Relaxed structures from a DFT study of C on As's site at the perfect screw dislocation in GaAs (F-43m)

They can include metastable forms and reference structures, such as a clean host or a free molecule. Learned potentials proposed many of the starting structures, and made any amorphous part.

The defect in the dipole's cell (As287CGa288, charge -1), relaxed in r2SCAN:
576
Lattice="21.2493 -19.6576 2.0034 20.655 19.6576 -2.0062 0 0 16.0337" pbc="T T T"
Ga 30.116 10.233 -0.971
As 27.781 9.469 -0.754
Ga 13.836 6.886 -0.676
As 13.837 9.341 -0.744
As 25.466 6.183 -0.562
Ga 16.151 10.179 -0.595
Ga 23.125 10.266 -0.566
As 16.15 12.636 -0.559
Ga 25.43 13.566 -0.592
As 18.51 6.124 -0.504
Ga 20.821 6.966 -0.486
As 20.81 9.423 -0.527
As 23.114 12.723 -0.505
Ga 18.459 13.482 -0.471
Ga 18.541 3.669 -0.36
As 18.438 15.937 -0.324
Ga 20.737 16.797 -0.295
Ga 40.731 0.424 0.024
As 20.66 19.247 -0.032
Ga 5.787 0.492 0.111
Ga 29.985 0.546 0.299
As 25.674 -3.696 0.385
Ga 14.13 -2.961 0.38
As 5.685 2.93 0.383
Ga 35.989 3.619 0.426
Ga 27.988 -2.834 0.469
As 33.679 2.737 0.601
Ga 8 3.699 0.619
As 11.858 -3.885 0.692
As 8.002 6.164 0.731
As 30.392 -6.951 0.839
Ga 11.82 -6.302 0.773
Ga 31.291 6.955 0.905
As 10.323 9.399 0.983
As 31.302 9.413 0.984
As 9.465 -6.969 1.12
Ga 10.321 6.937 1.062
Ga 32.7 -6.15 1.201
As 28.943 6.254 1.217
Ga 12.655 10.171 1.211
As 32.691 -3.664 1.295
As 12.728 2.781 1.331
Ga 28.95 3.831 1.294
Ga 26.62 10.284 1.294
As 15.017 6.088 1.375
As 17.322 9.38 1.428
As 24.298 9.458 1.423
As 26.617 12.747 1.365
Ga 14.974 13.45 1.431
Ga 7.042 -2.763 1.528
Ga 15.033 3.629 1.52
As 21.991 6.157 1.526
Ga 17.331 6.923 1.477
Ga 24.303 7.001 1.45
Ga 19.635 10.221 1.478
As 19.623 12.677 1.528
Ga 21.933 13.523 1.524
As 4.738 -3.631 1.585
Ga 35.024 -2.924 1.586
As 26.662 2.905 1.578
As 10.714 -0.57 1.66
As 19.711 2.849 1.681
Ga 22.013 3.7 1.666
As 21.897 15.976 1.681
As 34.888 -0.479 1.905
Ga 12.95 0.365 1.917
Ga 26.602 0.434 1.896
As 17.507 -0.464 2.022
As 24.338 -0.403 1.979
Ga 19.798 0.399 1.968
Ga 37.215 0.383 2.007
Ga 2.276 0.474 1.995
As 6.956 -0.329 2.094
Ga 20.135 -9.576 2.158
As 20.009 -16.784 2.29
Ga 22.292 -15.879 2.28
As 22.195 -3.702 2.283
Ga 17.581 -2.92 2.271
Ga 24.491 -2.847 2.32
As 22.25 -13.417 2.388
As 19.948 -7.078 2.4
Ga 22.22 -6.16 2.42
As 15.276 -3.76 2.401
As 37.171 2.821 2.385
Ga 4.527 3.744 2.403
Ga 17.636 -12.726 2.468
Ga 24.57 -12.64 2.522
As 17.725 -10.278 2.499
As 24.502 -10.193 2.479
Ga 15.296 -6.218 2.528
As 15.32 -13.579 2.588
As 26.888 -6.916 2.599
As 29.255 -3.637 2.609
Ga 10.617 -2.916 2.612
Ga 26.83 -9.371 2.65
As 9.175 3.013 2.721
Ga 32.48 3.639 2.74
Ga 12.982 -9.482 2.759
As 12.979 -7.031 2.772
Ga 29.219 -6.108 2.781
As 32.484 6.105 2.834
Ga 30.024 0.604 2.905
Ga 30.121 10.248 3.04
Ga 9.076 0.608 3.066
As 11.519 6.107 3.136
As 33.913 -7.035 3.2
Ga 8.294 -6.098 3.189
Ga 11.523 3.639 3.229
As 30.13 3.01 3.251
Ga 13.838 6.914 3.337
Ga 27.783 7.012 3.277
As 13.825 9.377 3.269
As 27.789 9.468 3.271
As 8.316 -3.627 3.362
Ga 31.554 -2.918 3.359
As 25.468 6.189 3.448
Ga 16.146 10.19 3.414
Ga 23.122 10.258 3.444
Ga 25.426 13.559 3.409
As 18.503 6.113 3.505
Ga 20.815 6.959 3.521
As 20.807 9.416 3.481
As 16.14 12.647 3.45
As 23.112 12.715 3.501
Ga 18.451 13.488 3.54
As 36.217 -3.753 3.57
Ga 3.54 -2.816 3.646
As 16.22 2.804 3.585
Ga 18.53 3.655 3.65
Ga 25.488 3.732 3.565
Ga 38.518 -2.9 3.698
As 23.185 2.886 3.688
As 18.423 15.943 3.689
Ga 20.724 16.8 3.72
As 38.454 -0.449 3.948
As 27.906 -0.337 3.877
As 3.38 -0.373 3.982
As 20.96 -0.432 3.996
Ga 16.27 0.362 3.965
Ga 23.236 0.433 3.966
Ga 40.746 0.413 4.002
As 20.634 19.247 3.995
As 13.941 -0.489 4.068
Ga 5.652 0.448 4.074
Ga 33.895 0.369 4.057
As 23.465 -16.73 4.263
Ga 18.828 -15.979 4.327
As 18.751 -3.77 4.276
Ga 21.038 -2.886 4.257
As 31.661 -0.57 4.313
Ga 21.13 -12.676 4.443
As 21.093 -10.229 4.404
Ga 18.792 -6.242 4.4
As 25.685 -3.646 4.388
Ga 14.087 -2.935 4.386
Ga 27.984 -2.774 4.445
As 5.705 2.914 4.39
As 18.809 -13.529 4.461
As 25.754 -13.465 4.522
Ga 16.525 -9.489 4.52
Ga 23.408 -9.426 4.516
As 16.468 -7.035 4.517
As 23.401 -6.957 4.461
Ga 35.986 3.636 4.454
Ga 14.157 -12.761 4.636
Ga 25.707 -6.109 4.56
As 33.681 2.785 4.643
Ga 28.063 -12.649 4.696
As 14.189 -10.31 4.696
As 28.04 -10.199 4.685
As 11.75 -3.666 4.678
Ga 7.993 3.836 4.677
As 30.399 -6.971 4.85
Ga 11.77 -6.152 4.771
As 7.982 6.258 4.754
Ga 30.372 -9.426 4.926
Ga 31.29 6.939 4.904
As 10.323 9.413 4.989
As 31.309 9.401 4.98
As 9.457 -6.946 5.136
Ga 10.327 6.955 5.069
Ga 32.752 -6.301 5.199
As 28.966 6.165 5.238
As 32.799 -3.885 5.279
Ga 12.651 10.181 5.252
Ga 26.61 10.293 5.301
As 12.72 2.731 5.369
Ga 28.958 3.697 5.352
As 15.011 6.069 5.38
As 17.318 9.376 5.432
As 24.295 9.453 5.433
As 26.602 12.747 5.375
Ga 7.061 -2.806 5.502
Ga 15.03 3.602 5.537
As 21.986 6.157 5.534
Ga 17.325 6.915 5.485
Ga 24.298 6.995 5.46
Ga 19.634 10.219 5.484
As 19.627 12.678 5.532
Ga 14.974 13.447 5.454
Ga 21.94 13.525 5.53
As 4.742 -3.643 5.584
Ga 35.068 -2.956 5.592
As 26.642 2.924 5.588
Ga 9.04 0.556 5.673
As 19.711 2.846 5.686
Ga 22.013 3.701 5.669
As 21.909 15.982 5.684
As 35.137 -0.505 5.934
Ga 19.782 0.393 5.944
Ga 26.74 0.482 5.86
As 17.505 -0.483 5.965
As 6.829 -0.385 6.025
As 24.437 -0.383 5.985
Ga 37.379 0.381 6.019
Ga 2.274 0.451 6.049
Ga 12.854 0.323 6.131
As 20.007 -16.8 6.294
Ga 22.308 -15.944 6.305
As 22.21 -3.69 6.3
Ga 17.577 -2.939 6.255
Ga 24.51 -2.828 6.339
As 22.282 -13.494 6.447
As 19.936 -6.994 6.447
Ga 22.246 -6.15 6.447
As 15.271 -3.774 6.379
As 37.197 2.814 6.388
Ga 4.528 3.734 6.388
Ga 17.643 -12.737 6.493
Ga 24.594 -12.66 6.525
As 17.639 -10.281 6.547
As 24.58 -10.208 6.549
Ga 19.955 -9.451 6.455
Ga 15.295 -6.229 6.526
As 15.323 -13.566 6.609
As 26.892 -6.932 6.604
As 29.218 -3.655 6.588
Ga 12.992 -9.489 6.721
Ga 26.895 -9.391 6.678
As 12.972 -7.033 6.716
As 9.167 2.871 6.653
Ga 29.209 -6.114 6.78
Ga 10.615 -3.018 6.825
Ga 32.436 3.645 6.784
As 31.646 -0.592 6.907
As 32.466 6.109 6.85
Ga 30.127 10.232 7.046
As 10.697 -0.591 7.082
As 11.503 6.101 7.139
Ga 8.274 -6.107 7.21
Ga 31.556 -3.018 7.164
Ga 11.477 3.638 7.204
As 33.906 -7.023 7.27
As 30.125 2.873 7.337
Ga 13.835 6.887 7.341
Ga 27.777 7.022 7.251
As 13.831 9.342 7.274
As 27.789 9.47 7.262
As 8.274 -3.649 7.402
Ga 16.146 10.179 7.423
Ga 25.431 13.564 7.425
As 18.51 6.121 7.513
As 25.468 6.184 7.455
Ga 20.82 6.965 7.531
As 20.809 9.422 7.49
Ga 23.125 10.264 7.451
As 16.149 12.636 7.459
As 23.114 12.722 7.512
Ga 18.458 13.481 7.547
As 36.211 -3.758 7.608
As 16.246 2.802 7.6
Ga 25.483 3.728 7.602
Ga 38.51 -2.903 7.723
Ga 3.557 -2.813 7.654
As 23.177 2.888 7.694
Ga 18.541 3.667 7.656
As 18.437 15.935 7.695
Ga 20.737 16.795 7.725
Ga 33.801 0.33 7.858
Ga 23.228 0.435 7.94
As 38.449 -0.456 8.021
As 3.478 -0.368 8.009
As 20.934 -0.426 7.99
As 27.783 -0.389 7.964
Ga 16.437 0.36 7.968
Ga 40.73 0.412 8.044
As 20.66 19.244 7.99
As 14.191 -0.514 8.055
Ga 5.786 0.488 8.13
As 23.469 -16.759 8.298
Ga 18.841 -15.983 8.338
As 18.73 -3.737 8.297
Ga 21.029 -2.878 8.265
Ga 29.992 0.556 8.317
Ga 18.766 -6.195 8.447
As 25.696 -3.66 8.403
Ga 14.135 -2.966 8.396
As 5.682 2.926 8.404
Ga 35.983 3.612 8.449
As 18.812 -13.534 8.481
As 25.761 -13.471 8.539
Ga 21.122 -12.689 8.464
As 21.102 -10.238 8.505
Ga 23.415 -9.409 8.542
As 16.451 -7.023 8.537
As 23.409 -6.952 8.484
Ga 28.008 -2.812 8.488
Ga 16.469 -9.479 8.572
Ga 25.72 -6.116 8.571
As 33.675 2.736 8.62
Ga 7.998 3.698 8.637
Ga 14.143 -12.749 8.653
Ga 28.066 -12.631 8.743
As 14.143 -10.286 8.72
As 28.066 -10.182 8.733
As 11.861 -3.887 8.708
Ga 11.826 -6.304 8.789
As 8.002 6.164 8.753
Ga 30.397 -9.414 8.949
As 30.396 -6.948 8.856
Ga 31.295 6.957 8.923
As 10.315 9.4 9.009
As 31.314 9.415 9.004
As 9.47 -6.97 9.136
Ga 10.321 6.938 9.081
Ga 32.702 -6.148 9.218
As 28.946 6.258 9.234
Ga 12.649 10.172 9.232
As 32.693 -3.662 9.312
As 12.728 2.78 9.346
Ga 28.952 3.835 9.312
Ga 26.622 10.283 9.309
As 15.016 6.086 9.391
As 17.32 9.379 9.444
As 24.299 9.457 9.439
As 26.619 12.745 9.381
Ga 14.974 13.453 9.449
Ga 7.042 -2.765 9.545
Ga 15.033 3.626 9.535
As 21.991 6.156 9.543
Ga 17.33 6.922 9.493
Ga 24.303 7 9.467
Ga 19.633 10.22 9.494
As 19.623 12.676 9.546
Ga 21.933 13.521 9.541
As 4.739 -3.633 9.603
Ga 35.026 -2.923 9.603
As 26.663 2.908 9.596
As 10.715 -0.571 9.676
As 19.712 2.846 9.698
Ga 22.013 3.698 9.683
As 21.897 15.974 9.7
As 34.888 -0.478 9.923
Ga 12.95 0.363 9.933
Ga 26.605 0.438 9.915
As 17.51 -0.473 10.042
As 24.339 -0.399 9.999
Ga 19.798 0.396 9.986
Ga 37.216 0.383 10.025
Ga 2.276 0.467 10.031
As 6.956 -0.33 10.113
As 20.007 -16.798 10.312
Ga 22.31 -15.94 10.327
As 22.197 -3.7 10.305
Ga 17.587 -2.931 10.301
Ga 24.494 -2.841 10.342
As 15.279 -3.762 10.421
As 37.172 2.822 10.405
Ga 4.525 3.739 10.426
As 22.28 -13.49 10.465
Ga 17.638 -12.746 10.517
Ga 24.592 -12.66 10.534
As 19.931 -7.001 10.466
Ga 22.239 -6.156 10.47
As 15.317 -13.583 10.609
As 17.634 -10.289 10.566
As 24.582 -10.204 10.566
Ga 19.95 -9.457 10.556
As 26.902 -6.908 10.624
Ga 15.299 -6.218 10.561
As 29.263 -3.629 10.628
Ga 10.618 -2.918 10.628
Ga 26.891 -9.365 10.7
As 9.174 3.012 10.738
Ga 12.999 -9.481 10.787
As 12.983 -7.031 10.792
Ga 29.23 -6.101 10.802
Ga 32.48 3.641 10.761
Ga 30.026 0.607 10.924
As 32.484 6.106 10.854
Ga 9.077 0.607 11.083
Ga 30.122 10.248 11.057
As 33.912 -7.033 11.219
Ga 8.295 -6.1 11.205
Ga 11.524 3.638 11.245
As 11.519 6.106 11.154
As 30.13 3.012 11.27
Ga 27.783 7.012 11.294
As 13.824 9.377 11.286
As 27.789 9.468 11.288
As 8.318 -3.629 11.378
Ga 31.559 -2.913 11.379
Ga 13.837 6.914 11.353
Ga 16.145 10.191 11.431
Ga 25.428 13.555 11.425
As 18.503 6.112 11.521
As 25.467 6.189 11.465
Ga 20.815 6.959 11.537
As 20.807 9.416 11.496
Ga 23.122 10.257 11.459
As 16.14 12.648 11.467
As 23.113 12.713 11.518
As 36.218 -3.749 11.589
As 16.22 2.804 11.6
Ga 25.487 3.733 11.583
Ga 18.451 13.49 11.557
Ga 38.519 -2.894 11.717
Ga 3.542 -2.822 11.666
As 23.185 2.886 11.706
Ga 18.53 3.654 11.666
As 18.423 15.946 11.706
Ga 20.725 16.803 11.737
As 27.908 -0.336 11.895
As 3.384 -0.382 12.009
As 20.959 -0.431 12.014
As 38.456 -0.442 11.967
Ga 16.27 0.362 11.981
Ga 23.235 0.434 11.986
Ga 40.748 0.424 12.022
As 20.634 19.252 12.012
As 13.941 -0.489 12.084
Ga 5.653 0.448 12.094
Ga 33.897 0.374 12.075
As 23.465 -16.739 12.324
Ga 18.828 -15.978 12.349
As 18.751 -3.769 12.323
Ga 21.037 -2.884 12.283
As 31.664 -0.567 12.333
As 25.685 -3.645 12.408
Ga 14.087 -2.935 12.406
As 5.705 2.913 12.413
As 18.81 -13.528 12.503
As 25.751 -13.47 12.549
Ga 21.133 -12.679 12.491
As 23.4 -6.955 12.503
Ga 18.795 -6.24 12.498
Ga 27.985 -2.774 12.463
Ga 35.989 3.643 12.476
As 21.091 -10.234 12.607
Ga 16.524 -9.484 12.619
Ga 23.406 -9.423 12.565
As 16.469 -7.032 12.554
Ga 25.708 -6.109 12.582
Ga 14.158 -12.758 12.663
Ga 28.061 -12.652 12.719
As 14.19 -10.308 12.744
As 28.033 -10.201 12.746
As 11.75 -3.666 12.695
As 33.684 2.788 12.662
Ga 7.993 3.834 12.696
Ga 11.77 -6.152 12.792
As 7.98 6.255 12.775
As 30.399 -6.971 12.872
Ga 31.286 6.939 12.924
Ga 30.368 -9.427 12.962
As 10.324 9.411 13.013
As 31.299 9.4 13.002
Ga 10.325 6.952 13.087
As 9.457 -6.946 13.153
Ga 32.752 -6.298 13.218
As 32.803 -3.881 13.298
As 28.963 6.163 13.255
Ga 12.653 10.181 13.271
Ga 26.608 10.293 13.317
As 12.721 2.731 13.385
Ga 28.956 3.696 13.371
As 15.012 6.07 13.396
As 17.32 9.376 13.447
As 24.293 9.453 13.449
As 26.601 12.745 13.393
Ga 7.062 -2.807 13.518
Ga 17.326 6.916 13.501
Ga 24.297 6.995 13.477
Ga 19.635 10.22 13.5
As 19.628 12.678 13.548
Ga 14.974 13.449 13.471
Ga 21.94 13.526 13.545
As 4.745 -3.648 13.602
Ga 35.073 -2.945 13.611
As 26.64 2.921 13.605
Ga 15.03 3.603 13.552
As 21.986 6.158 13.55
Ga 9.041 0.556 13.69
As 19.71 2.849 13.702
Ga 22.013 3.703 13.686
As 21.91 15.983 13.699
Ga 26.737 0.479 13.879
As 17.502 -0.471 13.984
As 35.147 -0.491 13.952
As 6.832 -0.387 14.042
As 24.435 -0.387 14.003
Ga 19.781 0.397 13.962
Ga 37.389 0.407 14.038
Ga 12.855 0.324 14.148
Ga 2.272 0.461 14.065
As 20.009 -16.787 14.317
As 22.206 -3.695 14.32
Ga 17.57 -2.922 14.284
Ga 22.292 -15.888 14.354
As 15.268 -3.77 14.4
Ga 24.504 -2.835 14.36
As 37.224 2.848 14.404
Ga 4.526 3.748 14.406
As 22.245 -13.426 14.533
Ga 17.64 -12.716 14.544
Ga 24.568 -12.648 14.535
As 19.956 -7.083 14.513
Ga 22.224 -6.154 14.495
As 15.325 -13.562 14.631
As 17.717 -10.269 14.612
As 24.498 -10.204 14.628
As 26.88 -6.939 14.625
Ga 15.293 -6.226 14.559
As 29.214 -3.661 14.606
Ga 26.832 -9.396 14.725
As 12.969 -7.031 14.738
As 9.169 2.869 14.67
Ga 12.978 -9.487 14.752
Ga 29.199 -6.12 14.801
Ga 10.614 -3.017 14.842
Ga 32.433 3.642 14.802
Ga 20.134 -9.578 14.85
As 31.648 -0.594 14.926
As 32.462 6.106 14.868
As 10.698 -0.591 15.099
Ga 8.272 -6.107 15.226
Ga 31.552 -3.021 15.182
Ga 11.479 3.637 15.221
As 11.505 6.1 15.156
As 33.906 -7.023 15.288
Ga 27.774 7.021 15.268
As 8.274 -3.649 15.419
As 30.121 2.866 15.354
As 36.212 -3.754 15.625
As 16.244 2.81 15.617
Ga 25.482 3.727 15.618
Ga 38.51 -2.896 15.739
Ga 3.558 -2.812 15.667
As 23.176 2.888 15.711
Ga 33.803 0.332 15.875
As 3.481 -0.367 16.018
As 20.933 -0.423 16.006
As 27.775 -0.405 15.981
As 38.451 -0.448 16.036
Ga 16.433 0.371 15.985
Ga 23.227 0.435 15.957
As 14.19 -0.509 16.072
As 23.468 -16.745 16.315
As 18.727 -3.734 16.311
Ga 21.025 -2.874 16.281
Ga 18.871 -15.917 16.356
As 18.881 -13.457 16.5
Ga 21.117 -12.284 16.497
C 21.105 -10.243 16.521
Ga 23.026 -9.545 16.541
As 23.358 -7.045 16.496
Ga 18.783 -6.193 16.461
As 25.745 -13.46 16.556
Ga 16.474 -9.497 16.592
As 16.46 -7.029 16.554
Ga 25.667 -6.168 16.585
Ga 14.137 -12.747 16.672
As 14.139 -10.285 16.74
As 28.053 -10.186 16.749
Ga 28.051 -12.635 16.758
Ga 30.386 -9.416 16.966
